Relaxed crystal structures

Na2LiGaAs2 (Cmce), relaxed in HSE06:
{"group": "Cmce", "cell": {"a": 12.056, "b": 14.03, "c": 5.874}, "sites": [["Na", "8e", 0.25, 0.1782, 0.25], ["Na", "8f", 0, 0.176, 0.7186], ["Li", "8d", 0.3809, 0, 0], ["Ga", "8d", 0.1316, 0, 0], ["As", "8e", 0.25, 0.3938, 0.25], ["As", "8f", 0, 0.1059, 0.217]]}

Sr3AlAs3 (Cmce), relaxed in HSE06:
{"group": "Cmce", "cell": {"a": 19.229, "b": 6.59, "c": 12.73}, "sites": [["Sr", "8f", 0, 0.1749, 0.1505], ["Sr", "16g", 0.1771, 0.1882, 0.8691], ["Al", "8d", 0.4153, 0, 0], ["As", "8f", 0, 0.2078, 0.3976], ["As", "16g", 0.1584, 0.2041, 0.6199]]}

Na3Ca3AlAs4 (P63mc), relaxed in HSE06:
{"group": "P6_3mc", "cell": {"a": 9.415, "c": 7.201}, "sites": [["Na", "6c", 0.1374, 0.8626, 0], ["Ca", "6c", 0.4749, 0.5251, 0.3268], ["Al", "2b", "1/3", "2/3", 0.7044], ["As", "2b", "1/3", "2/3", 0.0529], ["As", "6c", 0.1904, 0.8096, 0.599]]}

Li3LaAs2 (P-3m1), relaxed in HSE06:
{"group": "P-3m1", "cell": {"a": 4.338, "c": 7.035}, "sites": [["Li", "1a", 0, 0, 0], ["Li", "2d", "1/3", "2/3", 0.1393], ["La", "1b", 0, 0, 0.5], ["As", "2d", "1/3", "2/3", 0.7608]]}

Ca3AlAs3 (Pnma), relaxed in HSE06:
{"group": "Pnma", "cell": {"a": 12.234, "b": 4.201, "c": 13.445}, "sites": [["Ca", "4c", 0.0667, 0.25, 0.1064], ["Ca", "4c", 0.2721, 0.25, 0.287], ["Ca", "4c", 0.3523, 0.25, 0.9998], ["Al", "4c", 0.0605, 0.25, 0.7027], ["As", "4c", 0.0406, 0.25, 0.3505], ["As", "4c", 0.1034, 0.25, 0.8846], ["As", "4c", 0.2458, 0.25, 0.6249]]}

KCu2AsS3 (P-1), relaxed in HSE06:
{"group": "P-1", "cell": {"a": 6.327, "b": 8.986, "c": 10.397, "alpha": 90.93, "beta": 91.33, "gamma": 90.48}, "sites": [["K", "2i", 0.209, 0.4343, 0.1251], ["K", "2i", 0.2874, 0.5643, 0.6284], ["Cu", "2i", -0.0025, 0.0983, 0.3353], ["Cu", "2i", 0.0683, 0.8528, 0.0429], ["Cu", "2i", 0.4327, 0.1395, 0.5413], ["Cu", "2i", 0.48, 0.2429, 0.8548], ["As", "2i", 0.0353, 0.8164, 0.3442], ["As", "2i", 0.4853, 0.9473, 0.8537], ["S", "2i", 0.1281, 0.3026, 0.8259], ["S", "2i", 0.1292, 0.2712, 0.4817], ["S", "2i", 0.1587, 0.0865, 0.1409], ["S", "2i", 0.3551, 0.7346, 0.9431], ["S", "2i", 0.3502, 0.6978, 0.3341], ["S", "2i", 0.3688, 0.912, 0.6479]]}

Cs2AsTe3 (P21/c), relaxed in HSE06:
{"group": "P2_1/c", "cell": {"a": 11.022, "b": 9.62, "c": 11.644, "beta": 119.36}, "sites": [["Cs", "4e", 0.2379, 0.1054, 0.0352], ["Cs", "4e", 0.2417, 0.5905, 0.196], ["As", "4e", 0.4498, 0.5988, 0.9269], ["Te", "4e", 0.0295, 0.7142, 0.8285], ["Te", "4e", 0.196, 0.0092, 0.3514], ["Te", "4e", 0.4954, 0.7218, 0.6062]]}
